Relaxed structures from a DFT study of an O vacancy holding one H in amorphous Ga2O3

They can include metastable forms and reference structures, such as a clean host or a free molecule. Learned potentials proposed many of the starting structures, and made any amorphous part.

A periodic cell (72 Ga, 1 H and 107 O atoms, charge +1), relaxed in r2SCAN:
180
Lattice="12.8044 0 0 0 12.8044 0 0 0 12.8044" pbc="T T T"
O 7.576 3.687 0.03
O 8.516 9.315 0.035
O 0.097 11.78 0.044
O 10.236 12.215 0.124
O 6.259 1.355 0.338
Ga 8.014 1.963 0.285
O 11.516 2.148 0.41
Ga 2.913 7.583 0.354
O 5.32 11.102 0.398
Ga 1.804 12.63 0.437
O 11.802 8.758 0.599
Ga 8.772 11.107 0.65
Ga 11.696 0.324 0.751
O 3.696 2.479 0.804
O 4.393 6.353 0.856
Ga 9.961 8.593 1.044
O 3.995 8.916 1.101
Ga 7.343 5.109 1.202
Ga 12.621 7.243 1.276
O 2.383 10.97 1.257
O 1.612 7.3 1.578
Ga 5.299 2.384 1.725
O 1.009 3.419 1.74
O 7.01 6.801 1.878
Ga 5.229 7.623 1.943
O 8.59 1.669 2.023
O 9.908 10.279 1.964
O 7.482 11.723 1.954
O 1.982 0.705 2.065
O 5.998 4.119 2.078
Ga 5.933 10.717 2.095
O 8.938 4.641 2.309
O 11.804 5.857 2.361
Ga 2.45 2.462 2.477
O 12.103 0.259 2.566
O 9.588 7.632 2.675
O 6.231 9.029 2.666
Ga 0.366 4.697 2.836
Ga 2.946 10.559 2.886
O 5.838 1.136 3.019
Ga 7.661 0.395 3.149
Ga 10.084 5.923 3.065
Ga 7.786 8.011 3.149
Ga 9.037 3.042 3.198
O 4.599 11.35 3.249
O 3.831 3.326 3.261
Ga 4.73 4.891 3.257
O 12.786 8.347 3.289
Ga 1.666 7.612 3.536
Ga 0.948 0.293 3.621
O 4.676 6.756 3.597
O 1.675 5.757 3.671
Ga 9.592 10.679 3.698
O 3.021 8.894 3.784
O 9.374 12.531 3.825
Ga 10.957 0.652 3.961
O 1.872 11.498 4.108
O 1.765 1.831 4.311
O 10.465 2.42 4.251
O 8.329 9.49 4.256
Ga 5.066 12.757 4.357
O 7.792 2.388 4.496
O 0.046 3.965 4.473
O 6.849 12.298 4.707
O 10.002 5.21 4.753
O 7.415 7.193 4.826
Ga 12.152 9.04 4.798
O 5.667 4.442 4.875
O 10.997 10.564 4.941
Ga 4.315 8.246 5
O 12.386 0.232 5.082
Ga 6.05 2.705 5.302
Ga 0.97 5.549 5.425
O 4.815 1.373 5.516
Ga 11.402 3.748 5.609
Ga 6.256 6.001 5.609
O 1.334 7.389 5.65
O 5.715 9.41 5.626
Ga 7.51 8.842 5.845
Ga 2.296 10.868 5.801
Ga 1.472 2.65 5.932
O 10.847 8.277 5.936
O 0.526 9.885 5.98
Ga 8.695 2.134 6.136
O 4.013 11.792 6.118
O 4.788 6.915 6.265
Ga 12.524 11.667 6.265
Ga 7.577 11.932 6.314
O 2.094 4.451 6.394
Ga 9.099 5.213 6.353
O 12.178 5.441 6.405
O 3.203 9.328 6.455
O 8.935 0.358 6.611
O 9.79 3.49 6.644
O 8.467 10.36 6.709
O 12.601 2.766 6.806
Ga 10.285 9.916 6.763
O 7.038 2.55 6.926
O 7.392 5.435 6.937
Ga 3.995 0.611 7.102
Ga 11.458 6.957 7.053
Ga 4.905 10.296 7.063
O 1.394 11.931 7.063
O 2.582 1.81 7.184
Ga 1.567 8.372 7.283
O 11.254 11.38 7.546
O 7.619 8.094 7.59
O 6.196 11.661 7.592
O 9.931 6.165 7.724
Ga 4.536 7.319 8.041
Ga 2.234 5.203 8.088
O 12.649 7.89 8.074
H 10.717 1.457 8.204
O 2.727 6.982 8.176
Ga 9.683 0.374 8.388
O 4.884 1.469 8.47
O 5 9.033 8.519
Ga 12.601 3.248 8.622
Ga 7.528 6.482 8.617
O 10.194 9.359 8.609
Ga 6.605 2.052 8.651
O 3.56 4.089 8.766
Ga 1.703 11.353 8.816
O 1.828 9.49 8.911
O 3.187 12.408 8.947
Ga 2.843 2.335 8.958
O 5.637 6.192 9.049
Ga 8.408 9.131 8.965
O 7.835 0.678 9.065
O 0.795 4.783 9.132
O 10.915 3.479 9.254
Ga 10.164 5.119 9.317
O 0.981 1.999 9.367
Ga 11.341 10.816 9.419
Ga 6.798 11.981 9.367
O 8.333 5.048 9.47
Ga 5.105 4.479 9.661
O 9.804 11.858 9.743
O 7.144 10.238 9.823
O 0.21 11.883 9.775
Ga 12.255 7.877 9.888
O 6.517 3.341 9.954
O 8.225 7.658 10.048
O 11.088 6.476 10.221
Ga 5.545 9.326 10.339
O 1.004 7.157 10.529
Ga 2.386 8.548 10.511
Ga 3.845 0.211 10.551
Ga 0.255 0.78 10.577
O 3.523 2.046 10.679
O 11.955 9.558 10.686
O 5.604 12.512 10.66
O 11.272 1.063 10.755
O 3.898 9.871 10.867
Ga 7.834 4.394 11.147
Ga 0.727 5.326 11.062
Ga 9.619 0.083 11.313
Ga 10.766 2.786 11.405
O 12.355 3.809 11.399
O 4.68 4.68 11.424
O 3.429 7.214 11.39
O 9.772 4.439 11.512
O 9.027 1.825 11.582
O 6.046 8.151 11.641
Ga 5.14 6.456 11.933
Ga 7.915 7.721 11.893
Ga 3.478 3.378 12.029
Ga 10.744 5.93 12.006
O 7.955 12.069 12.003
O 3.068 12.186 11.965
O 1.895 4.259 12.077
O 7.063 5.936 12.08
O 1.729 9.275 12.143
O 1.097 1.299 12.179
Ga 0.024 9.976 12.371
Ga 6.223 12.474 12.419
O 12.455 6.084 12.611
Ga 3.571 10.412 12.662
Ga 0.458 2.985 12.791
O 9.529 7.024 12.79

A periodic cell (72 Ga, 1 H and 107 O atoms, charge +1), relaxed in HSE06:
180
Lattice="12.8044 0 0 0 12.8044 0 0 0 12.8044" pbc="T T T"
O 7.576 3.693 0.024
O 8.517 9.306 0.029
O 0.098 11.766 0.068
O 10.241 12.205 0.128
O 6.266 1.351 0.34
Ga 8.01 1.973 0.293
O 11.529 2.132 0.41
Ga 2.919 7.587 0.36
O 5.33 11.105 0.408
Ga 1.8 12.617 0.449
O 11.798 8.748 0.597
Ga 8.776 11.093 0.646
Ga 11.699 0.312 0.76
O 3.703 2.487 0.797
O 4.394 6.357 0.852
Ga 9.957 8.582 1.036
O 4.006 8.909 1.096
Ga 7.343 5.102 1.209
Ga 12.623 7.232 1.255
O 2.398 10.966 1.277
O 1.607 7.303 1.572
Ga 5.297 2.384 1.723
O 1.013 3.428 1.735
O 7.003 6.785 1.887
Ga 5.228 7.612 1.95
O 8.586 1.673 2.029
O 9.901 10.263 1.959
O 7.489 11.707 1.953
O 1.976 0.709 2.066
O 6.001 4.111 2.082
Ga 5.939 10.706 2.097
O 8.941 4.629 2.312
O 11.807 5.857 2.348
Ga 2.446 2.464 2.471
O 12.107 0.261 2.573
O 9.573 7.613 2.655
O 6.236 9.018 2.652
Ga 0.365 4.699 2.834
Ga 2.952 10.568 2.908
O 5.856 1.13 3
Ga 7.676 0.38 3.134
Ga 10.088 5.915 3.054
Ga 7.783 7.999 3.147
Ga 9.037 3.036 3.209
O 3.837 3.319 3.242
Ga 4.739 4.88 3.263
O 12.784 8.357 3.298
O 4.613 11.347 3.258
Ga 1.654 7.621 3.529
Ga 0.95 0.296 3.627
O 4.671 6.743 3.594
O 1.657 5.771 3.673
Ga 9.592 10.666 3.693
O 3.022 8.888 3.779
O 9.383 12.521 3.816
Ga 10.96 0.646 3.964
O 1.895 11.515 4.128
O 8.33 9.476 4.245
O 1.752 1.845 4.306
O 10.465 2.41 4.251
Ga 5.096 12.771 4.329
O 7.794 2.406 4.511
O 0.039 3.976 4.468
O 10.003 5.217 4.744
O 6.864 12.307 4.704
O 7.403 7.195 4.823
Ga 12.158 9.051 4.806
O 5.66 4.44 4.887
O 10.987 10.556 4.937
Ga 4.308 8.246 5.002
O 12.388 0.216 5.08
Ga 6.061 2.711 5.317
Ga 0.966 5.558 5.424
O 4.83 1.368 5.499
Ga 11.408 3.751 5.61
Ga 6.255 6.001 5.61
O 5.708 9.406 5.625
O 1.32 7.396 5.657
Ga 7.505 8.842 5.835
Ga 2.296 10.872 5.822
Ga 1.474 2.658 5.93
O 10.864 8.288 5.95
O 0.527 9.904 5.975
Ga 8.694 2.139 6.144
O 4.007 11.787 6.159
Ga 9.113 5.222 6.346
O 4.791 6.92 6.259
Ga 12.53 11.67 6.279
Ga 7.582 11.931 6.311
O 2.086 4.457 6.39
O 12.176 5.447 6.397
O 3.199 9.322 6.451
O 8.921 0.367 6.627
O 9.792 3.496 6.627
O 8.468 10.357 6.683
O 12.608 2.776 6.803
Ga 10.284 9.923 6.76
O 7.039 2.555 6.936
O 7.407 5.444 6.924
Ga 4.003 0.626 7.08
Ga 11.469 6.962 7.054
Ga 4.909 10.293 7.061
O 1.392 11.925 7.083
O 2.589 1.813 7.173
Ga 1.574 8.363 7.292
O 11.258 11.374 7.545
O 7.614 8.098 7.583
O 6.208 11.65 7.587
O 9.942 6.167 7.715
Ga 4.534 7.322 8.032
Ga 2.243 5.19 8.087
O 12.653 7.892 8.081
H 10.671 1.495 8.213
O 2.733 6.968 8.163
Ga 9.656 0.392 8.408
O 4.888 1.455 8.459
O 4.988 9.035 8.518
Ga 12.61 3.253 8.62
Ga 7.525 6.484 8.608
O 10.171 9.384 8.608
Ga 6.597 2.057 8.656
O 3.562 4.069 8.758
Ga 1.695 11.355 8.835
O 1.839 9.491 8.919
Ga 2.845 2.306 8.957
O 5.635 6.188 9.024
Ga 8.394 9.133 8.959
O 3.139 12.451 8.995
O 7.814 0.679 9.075
O 0.808 4.778 9.134
O 10.929 3.496 9.242
Ga 10.167 5.122 9.305
O 0.981 1.996 9.361
Ga 11.329 10.819 9.418
Ga 6.776 11.984 9.363
O 8.339 5.064 9.473
Ga 5.098 4.486 9.651
O 9.807 11.875 9.749
O 7.126 10.24 9.813
O 0.195 11.881 9.783
O 6.518 3.361 9.938
Ga 12.263 7.873 9.893
O 8.214 7.664 10.037
O 11.088 6.477 10.212
Ga 5.536 9.325 10.337
O 1.007 7.151 10.532
Ga 2.381 8.557 10.528
Ga 3.837 0.212 10.584
Ga 0.247 0.784 10.569
O 3.531 2.049 10.679
O 11.955 9.556 10.68
O 5.598 12.513 10.669
O 11.268 1.071 10.753
O 3.899 9.873 10.884
Ga 7.837 4.409 11.145
Ga 0.727 5.316 11.062
Ga 9.624 0.082 11.327
Ga 10.769 2.782 11.423
O 12.354 3.802 11.407
O 4.668 4.694 11.408
O 3.426 7.227 11.399
O 9.773 4.432 11.508
O 9.037 1.817 11.609
O 6.046 8.14 11.619
Ga 5.137 6.46 11.933
Ga 7.914 7.719 11.88
Ga 3.481 3.382 12.022
Ga 10.739 5.928 11.99
O 7.962 12.063 12.011
O 3.083 12.189 12.002
O 1.891 4.243 12.068
O 7.061 5.937 12.08
O 1.72 9.28 12.149
O 1.091 1.282 12.173
Ga 0.015 9.971 12.371
Ga 6.232 12.471 12.421
O 12.447 6.082 12.596
Ga 3.583 10.413 12.679
Ga 0.464 2.971 12.787
O 9.53 7.025 12.768

A periodic cell (72 Ga and 108 O atoms), relaxed in r2SCAN:
180
Lattice="12.8044 0 0 0 12.8044 0 0 0 12.8044" pbc="T T T"
O 7.512 3.704 0.031
O 8.489 9.314 0.041
O 0.061 11.764 0.009
O 10.195 12.204 0.141
Ga 7.954 1.978 0.304
Ga 2.909 7.55 0.305
O 6.216 1.351 0.402
O 11.514 2.111 0.393
O 5.249 11.134 0.478
Ga 1.78 12.604 0.458
O 11.807 8.779 0.626
Ga 8.723 11.101 0.685
Ga 11.649 0.29 0.783
O 3.685 2.443 0.79
O 4.404 6.336 0.801
Ga 9.955 8.589 1.014
O 3.987 8.883 1.025
Ga 7.296 5.11 1.215
Ga 12.633 7.247 1.247
O 2.364 10.95 1.265
O 1.618 7.312 1.546
O 0.974 3.36 1.729
Ga 5.249 2.378 1.793
O 6.967 6.797 1.873
Ga 5.176 7.615 1.933
O 9.886 10.273 1.948
O 8.529 1.667 2.046
O 7.428 11.712 1.995
O 1.917 0.684 2.095
O 5.977 4.11 2.119
Ga 5.863 10.737 2.175
O 8.908 4.642 2.305
O 11.775 5.87 2.318
Ga 2.415 2.434 2.486
O 12.053 0.236 2.599
O 9.542 7.623 2.631
O 6.175 9.022 2.652
Ga 0.34 4.702 2.754
Ga 2.893 10.599 2.933
Ga 10.065 5.932 3.043
O 5.762 1.149 3.105
Ga 7.742 8.014 3.123
Ga 7.579 0.393 3.169
Ga 8.985 3.047 3.2
O 3.806 3.307 3.243
Ga 4.705 4.879 3.298
O 0.031 8.332 3.331
O 4.535 11.4 3.323
Ga 1.712 7.588 3.522
O 1.69 5.712 3.553
O 4.625 6.733 3.584
Ga 0.889 0.288 3.681
O 3.049 8.897 3.716
Ga 9.58 10.647 3.685
O 9.304 12.507 3.851
Ga 10.887 0.617 3.98
O 1.75 11.47 4.129
O 8.271 9.498 4.212
O 10.392 2.393 4.274
O 1.829 1.766 4.377
O 0.057 3.927 4.366
O 7.767 2.407 4.522
Ga 4.978 12.787 4.512
O 10.004 5.185 4.723
O 6.796 12.332 4.731
O 7.425 7.183 4.807
Ga 12.242 9.175 4.79
O 5.651 4.448 4.918
O 10.986 10.556 4.868
Ga 4.24 8.251 5.029
O 12.314 0.291 5.113
Ga 1.07 5.5 5.331
Ga 6.061 2.724 5.391
Ga 11.457 3.776 5.531
Ga 6.272 6.013 5.625
O 1.678 7.256 5.585
O 5.695 9.408 5.572
O 4.801 1.44 5.675
Ga 7.486 8.854 5.814
O 10.92 8.264 5.864
Ga 2.096 10.909 5.865
Ga 1.63 2.643 5.979
Ga 8.777 2.139 6.094
O 0.668 9.667 6.076
O 3.897 11.89 6.155
O 2.213 4.43 6.298
Ga 9.117 5.194 6.332
O 12.264 5.456 6.278
O 4.819 6.933 6.279
Ga 7.627 11.903 6.259
O 3.226 9.397 6.426
O 8.951 0.368 6.649
O 9.88 3.488 6.646
O 8.541 10.354 6.649
O 12.69 2.786 6.691
Ga 10.37 9.884 6.683
O 7.434 5.468 6.949
Ga 12.334 12.57 6.85
O 7.153 2.631 6.957
Ga 11.506 6.939 6.962
Ga 4.864 10.32 6.987
Ga 1.596 8.349 7.192
O 1.272 12.024 7.155
Ga 3.973 0.645 7.317
O 2.598 1.895 7.411
O 6.24 11.556 7.462
O 7.588 8.142 7.563
O 11.338 11.204 7.561
O 10.01 6.123 7.67
O 11.269 0.932 7.879
Ga 2.499 5.187 7.981
O 12.717 7.764 8.037
Ga 4.606 7.365 8.059
O 2.799 6.991 8.168
Ga 9.683 0.192 8.411
Ga 12.12 2.506 8.425
O 5.339 1 8.542
O 3.882 4.036 8.494
O 4.994 9.092 8.502
Ga 7.578 6.562 8.631
O 10.156 9.294 8.551
Ga 6.798 2.104 8.673
Ga 8.342 9.275 8.904
O 1.834 9.456 8.893
Ga 1.702 11.313 8.861
O 3.218 12.353 8.949
O 7.96 0.67 9.132
Ga 2.364 2.72 9.129
O 5.711 6.254 9.086
O 1.388 4.404 9.242
Ga 10.203 5.072 9.242
Ga 6.522 12.19 9.22
O 10.787 3.363 9.299
O 0.737 1.771 9.367
Ga 11.315 10.649 9.405
O 8.391 5.138 9.505
Ga 5.196 4.497 9.621
O 7.081 10.415 9.75
Ga 12.313 7.767 9.842
O 0.193 11.742 9.849
O 9.837 11.753 9.798
O 6.613 3.364 9.975
O 8.229 7.785 10.006
O 11.167 6.35 10.171
Ga 5.562 9.423 10.309
Ga 3.78 0.292 10.546
O 1.058 7.03 10.454
Ga 2.413 8.521 10.465
O 3.429 2.137 10.57
Ga 0.152 0.604 10.692
O 11.178 1.018 10.741
O 11.944 9.413 10.672
O 5.515 12.505 10.753
O 3.888 9.873 10.866
Ga 0.826 5.222 11.004
Ga 7.884 4.433 11.17
Ga 9.531 0.051 11.327
O 3.442 7.197 11.343
Ga 10.748 2.759 11.425
O 12.368 3.794 11.381
O 4.693 4.69 11.37
O 8.991 1.814 11.63
O 9.782 4.407 11.593
O 6.055 8.195 11.582
Ga 7.924 7.76 11.845
Ga 5.166 6.493 11.88
O 3.013 12.197 11.945
Ga 3.527 3.391 12.035
Ga 10.792 5.903 11.982
O 1.919 4.218 12.141
O 7.082 5.976 12.057
O 1.707 9.233 12.091
O 7.907 12.072 12.072
O 1.077 1.262 12.18
Ga 0.014 9.939 12.331
Ga 6.172 12.469 12.469
O 12.496 6.09 12.587
O 9.578 7.059 12.696
Ga 3.56 10.404 12.656
Ga 0.461 2.952 12.772

A periodic cell (72 Ga, 1 H and 107 O atoms, net moment 1 μB), relaxed in r2SCAN:
180
Lattice="12.8044 0 0 0 12.8044 0 0 0 12.8044" pbc="T T T"
O 0.135 11.765 0.022
O 8.529 9.342 0.051
Ga 7.985 1.88 0.183
O 10.257 12.121 0.215
O 6.216 1.29 0.266
Ga 2.916 7.574 0.287
O 11.526 2.09 0.391
O 5.314 11.067 0.442
Ga 1.856 12.623 0.481
O 11.802 8.799 0.704
Ga 11.7 0.279 0.792
O 3.695 2.498 0.824
O 4.378 6.34 0.806
Ga 8.73 11.124 0.776
Ga 9.952 8.609 1.045
Ga 7.273 5.009 1.112
O 4.013 8.882 1.079
Ga 12.581 7.189 1.201
O 2.423 10.954 1.252
O 1.562 7.385 1.484
Ga 5.343 2.282 1.609
O 0.96 3.335 1.751
O 6.865 6.661 1.83
O 8.471 1.69 1.964
O 5.909 4.039 2.003
Ga 5.134 7.622 1.973
O 2.015 0.685 2.118
O 9.704 10.182 2.149
O 7.433 11.747 2.063
O 8.879 4.652 2.246
Ga 5.908 10.733 2.165
O 11.771 5.828 2.331
Ga 2.458 2.457 2.513
O 12.126 0.214 2.598
O 6.348 9.009 2.618
O 9.502 7.616 2.687
Ga 0.361 4.666 2.802
Ga 2.941 10.595 2.922
Ga 10.063 5.893 3.024
Ga 7.695 7.793 2.981
O 5.713 1.223 3.074
Ga 9.025 3.035 3.113
Ga 7.569 0.479 3.197
Ga 4.707 4.868 3.21
O 4.585 11.381 3.3
O 3.482 3.61 3.415
Ga 1.644 7.687 3.381
O 12.743 8.339 3.388
O 1.6 5.841 3.531
O 4.642 6.723 3.61
Ga 0.941 0.273 3.681
O 3.011 8.898 3.701
Ga 9.543 10.77 3.84
O 9.363 12.616 3.752
Ga 10.958 0.688 3.96
O 10.524 2.494 4.08
O 1.737 11.413 4.098
O 1.89 1.696 4.418
O 7.824 2.37 4.448
O 0.205 3.84 4.412
Ga 4.957 12.788 4.519
O 9.984 5.157 4.697
O 7.452 7.228 4.735
O 5.796 4.429 4.764
Ga 12.165 9.195 4.835
O 6.787 12.505 4.763
O 8.215 10.153 5.031
O 10.979 10.631 4.983
O 12.351 0.3 5.114
Ga 3.941 8.011 5.136
Ga 6.076 2.686 5.286
Ga 1.206 5.595 5.325
Ga 11.475 3.818 5.442
O 5.519 9.229 5.516
O 4.737 1.501 5.61
Ga 6.285 5.977 5.565
O 2.064 7.273 5.619
Ga 7.278 8.748 5.811
Ga 2.065 10.844 5.825
Ga 1.55 2.695 5.924
O 10.845 8.354 5.948
O 12.291 5.639 5.993
Ga 8.736 2.079 6.086
O 0.645 9.569 6.096
Ga 7.717 11.71 6.133
O 3.903 11.908 6.065
Ga 9.138 5.127 6.337
O 4.848 6.802 6.338
O 2.182 4.449 6.353
O 9.007 0.326 6.451
O 3.171 9.431 6.504
O 9.885 3.423 6.569
O 12.595 2.841 6.71
Ga 10.476 10.015 6.838
O 7.134 2.647 6.896
O 7.486 5.583 6.907
Ga 11.513 6.973 6.929
Ga 4.834 10.276 6.911
Ga 12.517 12.751 6.914
O 1.349 11.916 7.149
Ga 3.921 0.67 7.229
Ga 1.638 8.33 7.26
O 6.259 11.399 7.325
O 2.527 1.902 7.381
O 7.765 8.28 7.524
O 8.848 10.859 7.494
O 10.112 6.02 7.636
O 11.387 11.475 7.686
Ga 2.567 5.176 8.022
O 0.006 7.614 8.029
Ga 4.664 7.305 8.104
H 10.587 1.055 8.309
O 2.855 6.98 8.255
Ga 9.535 12.588 8.268
O 5.323 0.936 8.43
Ga 11.985 2.209 8.351
O 3.961 4.027 8.456
O 5.04 9.043 8.474
Ga 6.806 2.01 8.595
Ga 7.671 6.668 8.62
O 10.46 9.241 8.634
O 1.816 9.414 8.934
Ga 8.513 9.462 8.908
Ga 1.771 11.266 8.864
O 3.234 12.354 8.931
O 7.891 0.518 9
Ga 2.315 2.688 9.107
O 5.819 6.253 9.117
Ga 6.458 12.105 9.08
Ga 10.261 5.003 9.232
O 10.832 3.284 9.303
O 1.472 4.403 9.293
O 0.694 1.733 9.37
O 8.442 5.199 9.472
Ga 11.449 10.691 9.524
Ga 5.27 4.47 9.59
Ga 12.297 7.776 9.819
O 7.072 10.42 9.773
O 6.686 3.316 9.884
O 9.871 11.61 9.934
O 0.313 11.705 9.919
O 8.313 7.902 9.972
O 11.166 6.339 10.155
Ga 5.595 9.386 10.28
Ga 3.802 0.3 10.515
O 1.037 7.031 10.495
Ga 2.422 8.467 10.468
O 3.415 2.14 10.551
O 5.527 12.49 10.671
Ga 0.257 0.571 10.754
O 11.286 0.923 10.805
O 12.038 9.394 10.761
O 3.919 9.836 10.855
Ga 0.842 5.205 10.998
Ga 7.911 4.4 11.093
O 4.743 4.658 11.348
O 3.47 7.17 11.344
Ga 10.799 2.711 11.351
O 12.398 3.77 11.38
Ga 9.64 12.783 11.351
O 9.065 1.749 11.544
O 9.797 4.372 11.537
O 6.091 8.162 11.574
Ga 7.962 7.782 11.81
Ga 10.757 5.889 11.948
Ga 5.189 6.464 11.887
O 3.077 12.21 11.948
Ga 3.518 3.405 12.019
O 7.13 5.942 12.034
O 1.781 9.207 12.129
O 1.155 1.285 12.221
O 1.931 4.251 12.183
O 7.968 12.13 12.164
Ga 0.082 9.924 12.392
Ga 6.189 12.387 12.361
O 12.45 6.051 12.577
Ga 3.594 10.4 12.631
O 7.511 3.614 12.733
O 9.582 7.063 12.722
Ga 0.459 2.956 12.801

A periodic cell (72 Ga, 1 H and 107 O atoms, net moment 1 μB), relaxed in HSE06:
180
Lattice="12.8044 0 0 0 12.8044 0 0 0 12.8044" pbc="T T T"
O 0.135 11.745 0.047
O 8.533 9.33 0.054
Ga 7.992 1.897 0.2
O 10.259 12.118 0.22
O 6.235 1.291 0.27
Ga 2.919 7.594 0.289
O 11.536 2.075 0.386
O 5.329 11.079 0.446
Ga 1.852 12.614 0.479
O 11.797 8.782 0.694
Ga 11.704 0.269 0.795
O 3.706 2.498 0.816
O 4.376 6.355 0.801
Ga 8.736 11.11 0.774
Ga 9.95 8.597 1.044
Ga 7.269 5.001 1.126
O 4.019 8.888 1.085
Ga 12.584 7.175 1.172
O 2.444 10.96 1.258
O 1.557 7.38 1.476
Ga 5.342 2.272 1.611
O 0.963 3.352 1.739
O 6.854 6.646 1.838
O 8.465 1.693 1.98
O 5.91 4.027 2.011
Ga 5.129 7.617 1.98
O 1.997 0.694 2.11
O 7.444 11.731 2.064
O 9.7 10.167 2.154
Ga 5.914 10.727 2.165
O 8.877 4.643 2.264
O 11.774 5.833 2.315
Ga 2.445 2.46 2.505
O 12.123 0.22 2.601
O 6.352 9 2.605
O 9.488 7.596 2.67
Ga 0.361 4.675 2.798
Ga 2.95 10.596 2.929
Ga 10.071 5.886 3.018
Ga 7.688 7.779 2.977
O 5.716 1.192 3.055
Ga 9.015 3.03 3.133
Ga 7.568 0.463 3.188
Ga 4.712 4.859 3.219
O 4.596 11.371 3.305
O 3.485 3.604 3.393
Ga 1.632 7.696 3.367
O 12.745 8.358 3.4
O 1.585 5.856 3.536
O 4.636 6.713 3.606
Ga 0.938 0.274 3.679
O 3.003 8.894 3.699
Ga 9.54 10.768 3.841
O 9.366 12.613 3.756
Ga 10.958 0.69 3.961
O 10.516 2.488 4.088
O 1.758 11.426 4.105
O 1.865 1.713 4.407
O 0.19 3.861 4.403
O 7.815 2.387 4.469
Ga 4.973 12.787 4.515
O 10.001 5.172 4.697
O 7.441 7.236 4.731
O 5.787 4.433 4.78
Ga 12.167 9.199 4.85
O 6.796 12.505 4.761
O 8.214 10.157 5.038
O 10.966 10.617 4.99
O 12.348 0.284 5.111
Ga 3.927 8.011 5.139
Ga 6.081 2.7 5.319
Ga 1.204 5.603 5.326
Ga 11.476 3.825 5.442
O 5.514 9.227 5.52
O 4.754 1.499 5.605
Ga 6.284 5.984 5.566
O 2.068 7.274 5.63
Ga 7.272 8.753 5.806
Ga 2.069 10.847 5.829
Ga 1.55 2.696 5.925
O 12.301 5.641 6.013
O 10.861 8.358 5.969
Ga 8.732 2.087 6.097
O 0.658 9.57 6.095
Ga 7.718 11.716 6.136
O 3.911 11.914 6.07
Ga 9.151 5.139 6.332
O 4.852 6.812 6.332
O 2.173 4.449 6.351
O 8.992 0.337 6.463
O 3.173 9.438 6.503
O 9.883 3.432 6.556
O 12.594 2.836 6.697
Ga 10.467 10.017 6.845
O 7.136 2.653 6.917
O 7.5 5.595 6.892
Ga 11.522 6.974 6.943
Ga 4.836 10.277 6.908
Ga 12.513 12.737 6.909
Ga 3.929 0.672 7.225
O 1.347 11.91 7.153
Ga 1.643 8.334 7.265
O 6.259 11.399 7.325
O 2.538 1.906 7.376
O 7.755 8.282 7.517
O 8.844 10.867 7.494
O 10.122 6.016 7.636
O 11.388 11.466 7.688
Ga 2.568 5.17 8.018
O 0.005 7.634 8.039
Ga 4.659 7.309 8.095
O 2.857 6.97 8.245
H 10.593 1.054 8.299
Ga 11.992 2.226 8.343
Ga 9.528 12.591 8.273
O 5.327 0.932 8.425
O 3.96 4.03 8.46
O 5.029 9.044 8.476
Ga 6.802 2.011 8.61
Ga 7.664 6.67 8.614
O 10.435 9.255 8.64
O 1.834 9.415 8.941
Ga 8.499 9.46 8.899
Ga 1.766 11.268 8.868
O 3.222 12.36 8.942
O 7.885 0.521 9.005
Ga 2.32 2.684 9.104
O 5.816 6.252 9.095
Ga 6.458 12.106 9.079
Ga 10.255 5.003 9.232
O 10.837 3.291 9.291
O 1.478 4.394 9.287
O 0.695 1.735 9.355
O 8.44 5.209 9.471
Ga 11.439 10.689 9.524
Ga 5.268 4.48 9.588
Ga 12.311 7.766 9.831
O 7.059 10.418 9.762
O 6.685 3.331 9.881
O 9.878 11.627 9.935
O 0.307 11.707 9.919
O 8.297 7.905 9.964
O 11.164 6.34 10.148
Ga 5.589 9.382 10.278
Ga 3.802 0.296 10.52
O 3.415 2.135 10.548
O 1.045 7.016 10.497
Ga 2.421 8.476 10.481
Ga 0.248 0.58 10.733
O 5.531 12.502 10.672
O 11.281 0.928 10.802
O 12.049 9.392 10.751
O 3.924 9.838 10.874
Ga 0.844 5.188 10.992
Ga 7.907 4.415 11.094
O 4.734 4.667 11.34
O 3.472 7.187 11.35
Ga 10.8 2.707 11.353
O 12.396 3.76 11.38
Ga 9.641 12.781 11.363
O 9.797 4.369 11.518
O 9.074 1.742 11.572
O 6.092 8.154 11.56
Ga 7.961 7.78 11.801
Ga 10.75 5.888 11.933
Ga 5.185 6.469 11.891
Ga 3.522 3.401 12.013
O 7.124 5.943 12.035
O 3.088 12.216 11.96
O 1.771 9.199 12.137
O 1.141 1.265 12.211
O 1.927 4.227 12.166
O 7.976 12.107 12.162
Ga 0.077 9.917 12.392
Ga 6.205 12.393 12.357
O 12.442 6.04 12.559
Ga 3.616 10.415 12.643
O 7.526 3.626 12.737
O 9.581 7.06 12.705
Ga 0.46 2.94 12.795
